Relaxed crystal structures

La3Rh2B2N3 (I4/mmm), relaxed in r2SCAN:
{"group": "I4/mmm", "cell": {"a": 3.847, "c": 20.245}, "sites": [["La", "2a", 0, 0, 0], ["La", "4e", 0, 0, 0.373], ["Rh", "4d", 0, 0.5, 0.25], ["B", "4e", 0, 0, 0.1962], ["N", "2b", 0, 0, 0.5], ["N", "4e", 0, 0, 0.124]]}
